Relaxed structures from a DFT study of perovskite SrHfO3 with 1 Si for Hf in 8 formula units; stress-free

They can include metastable forms, forms that only their symmetry keeps from distorting, and reference structures, such as a clean host or a free molecule. Many lattices were held, and may come from another functional. Learned potentials proposed many of the starting structures, and made any amorphous part.

A crystal, started in the perovskite structure (Hf7Sr8SiO24), relaxed in PBEsol with the lattice free:
{"group": "R-3", "cell": {"a": 11.383, "c": 13.919}, "sites": [["Hf", "3a", 0, 0, 0], ["Hf", "9d", 0, 0.5, 0.5], ["Hf", "9e", 0, 0.5, 0], ["O", "18f", 0.0139, 0.2295, 0.2371], ["O", "18f", 0.0151, 0.2842, 0.7336], ["O", "18f", 0.0371, 0.164, 0.9133], ["O", "18f", 0.0731, 0.9175, 0.4231], ["Si", "3b", 0, 0, 0.5], ["Sr", "6c", 0, 0, 0.2467], ["Sr", "18f", 0.0146, 0.5097, 0.2489]]}

A crystal, started in the perovskite structure (Hf7Sr8SiO24), relaxed in r2SCAN+rVV10 with the lattice free:
{"group": "R-3", "cell": {"a": 11.395, "c": 13.92}, "sites": [["Hf", "3a", 0, 0, 0], ["Hf", "9d", 0, 0.5, 0.5], ["Hf", "9e", 0, 0.5, 0], ["O", "18f", 0.0135, 0.2305, 0.2377], ["O", "18f", 0.0142, 0.2824, 0.7345], ["O", "18f", 0.0389, 0.1645, 0.9137], ["O", "18f", 0.0731, 0.9182, 0.4231], ["Si", "3b", 0, 0, 0.5], ["Sr", "6c", 0, 0, 0.2484], ["Sr", "18f", 0.0142, 0.5091, 0.2489]]}

A crystal, started in the perovskite structure (Hf7Sr8SiO24), relaxed in LDA with the lattice free:
{"group": "R-3", "cell": {"a": 11.29, "c": 13.79}, "sites": [["Hf", "3a", 0, 0, 0], ["Hf", "9d", 0, 0.5, 0.5], ["Hf", "9e", 0, 0.5, 0], ["O", "18f", 0.0147, 0.2288, 0.2363], ["O", "18f", 0.0161, 0.2857, 0.7327], ["O", "18f", 0.0355, 0.1637, 0.913], ["O", "18f", 0.0732, 0.9176, 0.423], ["Si", "3b", 0, 0, 0.5], ["Sr", "6c", 0, 0, 0.2461], ["Sr", "18f", 0.0151, 0.5102, 0.2489]]}
